Relaxed crystal structures

Ba3Ni3As4 (P-62m), relaxed in r2SCAN:
{"group": "P-62m", "cell": {"a": 8.814, "c": 3.873}, "sites": [["Ba", "3f", 0.3947, 0, 0], ["Ni", "3f", 0.8308, 0, 0], ["As", "1b", 0, 0, 0.5], ["As", "3g", 0.6783, 0, 0.5]]}

Ba3Ni3As4 (Imm2), relaxed in r2SCAN:
{"group": "Imm2", "cell": {"a": 4.272, "b": 4.439, "c": 24.974}, "sites": [["Ba", "2a", 0, 0, 0], ["Ba", "2b", 0.5, 0, 0.1495], ["Ba", "2b", 0.5, 0, 0.8532], ["As", "2a", 0.5, 0.5, 0.0565], ["As", "2a", 0.5, 0.5, 0.955], ["Ni", "2b", 0, 0.5, 0.1042], ["As", "2b", 0, 0.5, 0.2022], ["As", "2b", 0, 0.5, 0.7898], ["Ni", "2a", 0, 0, 0.2478], ["Ni", "2a", 0.5, 0.5, 0.2496]]}

Ba3Ni3As4 (P2/m), relaxed in r2SCAN:
{"group": "P2/m", "cell": {"a": 11.832, "b": 4.079, "c": 5.002, "beta": 93.85}, "sites": [["Ni", "1b", 0, 0.5, 0], ["As", "2m", 0.1027, 0, 0.8973], ["Ni", "2m", 0.2995, 0, 0.9808], ["As", "2n", 0.3849, 0.5, 0.9755], ["Ba", "2n", 0.1781, 0.5, 0.4371], ["Ba", "1g", 0.5, 0, 0.5]]}

Ba3Ni3As4 (C2/m), relaxed in r2SCAN:
{"group": "C2/m", "cell": {"a": 17.053, "b": 5.883, "c": 10.205, "beta": 105.4}, "sites": [["Ba", "4i", 0.0332, 0, 0.708], ["Ba", "4i", 0.2888, 0, 0.2918], ["Ba", "4i", 0.3537, 0, 0.6908], ["Ni", "4g", 0, 0.2728, 0], ["Ni", "8j", 0.1575, 0.2803, 0.9943], ["As", "4i", 0.0984, 0, 0.0969], ["As", "4i", 0.154, 0, 0.4994], ["As", "4i", 0.2282, 0, 0.9046], ["As", "4i", 0.4454, 0, 0.145]]}

BaNi2As2 (C2/m), no spin, relaxed in r2SCAN:
{"group": "C2/m", "cell": {"a": 11.75, "b": 6.051, "c": 6.447, "beta": 153.97}, "sites": [["Ba", "2d", 0, 0.5, 0.5], ["Ni", "4g", 0, 0.2824, 0], ["As", "4i", 0.1351, 0, 0.4507]]}

Ba3Ni3As4 (C2/c), relaxed in r2SCAN:
{"group": "C2/c", "cell": {"a": 20.105, "b": 12.226, "c": 8.196, "beta": 101.92}, "sites": [["Ni", "8f", 0.2506, 0.1726, 0.8839], ["Ni", "8f", 0.2469, 0.324, 0.6483], ["Ni", "8f", 0.2479, 0.4757, 0.8793], ["As", "8f", 0.3227, 0.1768, 0.1545], ["As", "8f", 0.2967, 0.1546, 0.6415], ["As", "8f", 0.2998, 0.5018, 0.1547], ["Ba", "8f", 0.3955, -0.0002, 0.9422], ["Ba", "8f", 0.4055, 0.3402, 0.9345], ["Ba", "8f", 0.3966, 0.3445, 0.4636], ["As", "4e", 0.5, 0.1526, 0.75], ["As", "4e", 0.5, 0.4752, 0.25]]}

Ba3Ni3As4 (C2/m), relaxed in r2SCAN:
{"group": "C2/m", "cell": {"a": 17.266, "b": 5.731, "c": 40.009, "beta": 89.05}, "sites": [["Ba", "2a", 0, 0, 0], ["Ba", "4i", 0.3423, 0, 0.0027], ["As", "4i", 0.5213, 0, 0.0553], ["As", "4i", 0.8213, 0, 0.0436], ["Ba", "4i", 1.0004, 0, 0.0955], ["Ba", "4i", 0.3427, 0, 0.0993], ["Ba", "4i", 0.6851, 0, 0.1026], ["As", "4i", 0.1625, 0, 0.1445], ["As", "4i", 0.8588, 0, 0.1508], ["Ba", "4i", 0.013, 0, 0.1994], ["Ba", "4i", 0.3353, 0, 0.198], ["Ba", "4i", 0.6862, 0, 0.1985], ["As", "4i", 0.5096, 0, 0.2388], ["As", "4i", 0.175, 0, 0.2468], ["As", "4i", 0.8446, 0, 0.2469], ["Ni", "8j", 0.0889, 0.2608, 0.2719], ["Ni", "8j", 0.259, 0.2496, 0.2745], ["Ni", "8j", 0.4281, 0.2392, 0.2721], ["As", "4i", 0.0077, 0, 0.3005], ["As", "4i", 0.3423, 0, 0.3024], ["As", "4i", 0.673, 0, 0.3019], ["Ba", "4i", 0.1707, 0, 0.3483], ["Ba", "4i", 0.506, 0, 0.3493], ["Ba", "4i", 0.8407, 0, 0.3485], ["As", "4i", 0.004, 0, 0.3959], ["As", "4i", 0.3372, 0, 0.3954], ["As", "4i", 0.6708, 0, 0.3954], ["Ni", "8j", 0.0865, 0.2507, 0.4244], ["Ni", "8j", 0.2529, 0.25, 0.4241], ["Ni", "8j", 0.4194, 0.2491, 0.4244], ["As", "4i", 0.1686, 0, 0.453], ["As", "4i", 0.5018, 0, 0.4531], ["As", "4i", 0.835, 0, 0.4529], ["Ba", "2c", 0, 0, 0.5], ["Ba", "4i", 0.3331, 0, 0.5]]}

Ba3Ni3As4 (C2), relaxed in r2SCAN:
{"group": "C2", "cell": {"a": 11.321, "b": 12.128, "c": 29.852, "beta": 89.16}, "sites": [["As", "2a", 0, 0.0937, 0], ["As", "2a", 0, 0.5, 0], ["Ba", "4c", 0.242, 0.0215, 0.0554], ["Ba", "4c", 0.371, 0.4673, 0.086], ["Ba", "4c", 1.0519, 0.3055, 0.0708], ["Ba", "4c", 0.0637, 0.6791, 0.0804], ["As", "4c", 0.11, -0.0721, 0.1435], ["As", "4c", 0.1174, 0.4844, 0.1483], ["As", "4c", 0.3072, 0.2233, 0.1139], ["Ba", "4c", 0.1263, 0.1963, 0.2], ["Ba", "4c", 0.1089, 0.708, 0.2109], ["Ba", "4c", 0.3642, -0.0366, 0.2028], ["Ba", "4c", 0.3618, 0.4385, 0.2093], ["As", "4c", 0.1048, -0.0552, 0.2732], ["As", "4c", 0.1023, 0.4602, 0.2725], ["As", "4c", 0.3493, 0.2017, 0.2666], ["As", "4c", 0.3667, 0.7021, 0.2582], ["Ni", "4c", 0.2439, 0.0587, 0.3038], ["Ni", "4c", 0.2397, 0.3452, 0.3043], ["Ni", "4c", 0.2483, 0.5733, 0.3014], ["Ni", "4c", 0.2543, 0.8334, 0.3009], ["Ni", "4c", 0.4841, 0.0964, 0.3062], ["Ni", "4c", 0.4805, 0.3102, 0.3067], ["Ni", "4c", 0.4953, 0.5947, 0.3014], ["Ni", "4c", 0.4968, 0.8092, 0.3011], ["As", "4c", 0.1322, 0.2007, 0.3384], ["As", "4c", 0.1279, 0.7053, 0.3392], ["As", "4c", 0.3823, -0.0526, 0.3389], ["As", "4c", 0.3779, 0.4586, 0.3388], ["Ba", "4c", 0.1207, -0.0491, 0.4002], ["Ba", "4c", 0.1211, 0.4545, 0.4008], ["Ba", "4c", 0.3693, 0.2023, 0.4031], ["Ba", "4c", 0.3721, 0.7029, 0.4018], ["As", "4c", 0.109, 0.2029, 0.4653], ["As", "4c", 0.1117, 0.7023, 0.4653], ["As", "4c", 0.3602, -0.0462, 0.4643], ["As", "4c", 0.3608, 0.4514, 0.4643], ["Ni", "2b", 0, 0.0593, 0.5], ["Ni", "2b", 0, 0.3462, 0.5], ["Ni", "2b", 0, 0.5608, 0.5], ["Ni", "2b", 0, 0.844, 0.5], ["Ni", "4c", 0.2478, 0.0939, 0.5003], ["Ni", "4c", 0.2484, 0.3114, 0.5003]]}

Ba3Ni3As4 (C2/m), no spin, relaxed in r2SCAN:
{"group": "C2/m", "cell": {"a": 19.826, "b": 4.143, "c": 12.277, "beta": 102.28}, "sites": [["Ni", "4i", 0.2537, 0.5, 0.9271], ["Ni", "4i", 0.2475, 0.5, 0.2542], ["Ni", "4i", 0.2509, 0.5, 0.5873], ["As", "4i", 0.3132, 0, 0.9353], ["As", "4i", 0.3023, 0, 0.2625], ["As", "4i", 0.3076, 0, 0.5978], ["Ba", "4i", 0.3956, 0.5, 0.1443], ["Ba", "4i", 0.4064, 0.5, 0.4671], ["Ba", "4i", 0.398, 0.5, 0.7883], ["As", "4i", 0.4989, 0, 0.3224]]}

Ba3Ni3As4 (Fmmm), relaxed in r2SCAN:
{"group": "Fmmm", "cell": {"a": 17.352, "b": 5.723, "c": 19.833}, "sites": [["As", "8g", 0.3468, 0, 0], ["Ba", "16n", 0.1734, 0, 0.0994], ["Ba", "8i", 0.5, 0, 0.1028], ["As", "8i", 0, 0, 0.1845], ["As", "16n", 0.3355, 0, 0.1957], ["Ni", "16l", 0.0788, 0.25, 0.25], ["Ni", "8f", 0.25, 0.25, 0.25]]}

Ba3Ni3As4 (C2/m), relaxed in r2SCAN:
{"group": "C2/m", "cell": {"a": 16.15, "b": 6.066, "c": 9.984, "beta": 92.26}, "sites": [["As", "4i", 0.1414, 0, 0.3675], ["As", "4i", 0.0977, 0, 0.0384], ["As", "4i", 0.2399, 0.5, 0.2116], ["As", "4i", 0.0018, 0.5, 0.2033], ["Ba", "4i", 0.3013, 0, 0.1023], ["Ba", "4i", 0.9457, 0, 0.2904], ["Ba", "4i", 0.1595, 0.5, 0.4905], ["Ni", "4g", 0, 0.2853, 0], ["Ni", "8j", 0.1181, 0.2778, 0.1941]]}

Ba3Ni3As4 (C2/m), relaxed in r2SCAN:
{"group": "C2/m", "cell": {"a": 11.441, "b": 11.754, "c": 30.352, "beta": 95.45}, "sites": [["As", "4g", 0, 0.1016, 0], ["As", "4i", 0.1043, 0.5, 0], ["Ba", "4i", 0.2194, 0, 0.0745], ["Ba", "4i", 0.8183, 0, 0.0745], ["Ba", "8j", 0.0181, 0.2997, 0.0714], ["As", "4i", 0.0374, 0, 0.1479], ["As", "4i", 0.037, 0.5, 0.1459], ["As", "8j", 0.2825, 0.25, 0.1284], ["Ni", "8j", 0.1698, 0.1406, 0.1745], ["Ni", "8j", 0.1753, 0.3662, 0.1743], ["Ni", "8j", 0.9185, 0.1406, 0.1745], ["Ni", "8j", 0.9128, 0.3662, 0.1743], ["As", "4i", 0.2966, 0, 0.2056], ["As", "4i", 0.3074, 0.5, 0.2056], ["As", "8j", 0.0549, 0.2555, 0.2171], ["Ba", "4i", 0.0673, 0, 0.2662], ["Ba", "4i", 0.0674, 0.5, 0.2668], ["Ba", "8j", 0.3182, 0.25, 0.2699], ["As", "4i", 0.3343, 0, 0.3375], ["As", "4i", 0.3349, 0.5, 0.3375], ["Ba", "4i", 0.1017, 0, 0.4074], ["Ba", "4i", 0.1017, 0.5, 0.4076], ["Ba", "8j", 0.3509, 0.25, 0.4044], ["As", "4i", 0.3672, 0, 0.469], ["As", "4i", 0.3671, 0.5, 0.469], ["As", "8j", 0.114, 0.25, 0.4563], ["Ni", "4h", 0, 0.1356, 0.5], ["Ni", "4h", 0, 0.3644, 0.5], ["Ni", "8j", 0.25, 0.1357, 0.5]]}

Ba3Ni3As4 (Cmcm), relaxed in r2SCAN:
{"group": "Cmcm", "cell": {"a": 5.88, "b": 17.052, "c": 19.683}, "sites": [["Ba", "8f", 0, 0.9202, 0.146], ["Ba", "8f", 0, 0.2424, 0.1486], ["Ba", "8f", 0, 0.597, 0.1521], ["Ni", "8e", 0.2727, 0, 0], ["Ni", "16h", 0.2794, 0.1589, 0.9969], ["As", "8f", 0, 0.0831, 0.0486], ["As", "8f", 0, 0.7564, 0.0481], ["As", "8f", 0, 0.422, 0.0723], ["As", "4c", 0, 0.0739, 0.25], ["As", "4c", 0, 0.7656, 0.25]]}

Ba3As2 (P-3m1), no spin, relaxed in r2SCAN:
{"group": "P-3m1", "cell": {"a": 5.583, "c": 7.076}, "sites": [["Ba", "1a", 0, 0, 0], ["Ba", "2d", "1/3", "2/3", 0.3042], ["As", "2d", "1/3", "2/3", 0.7838]]}
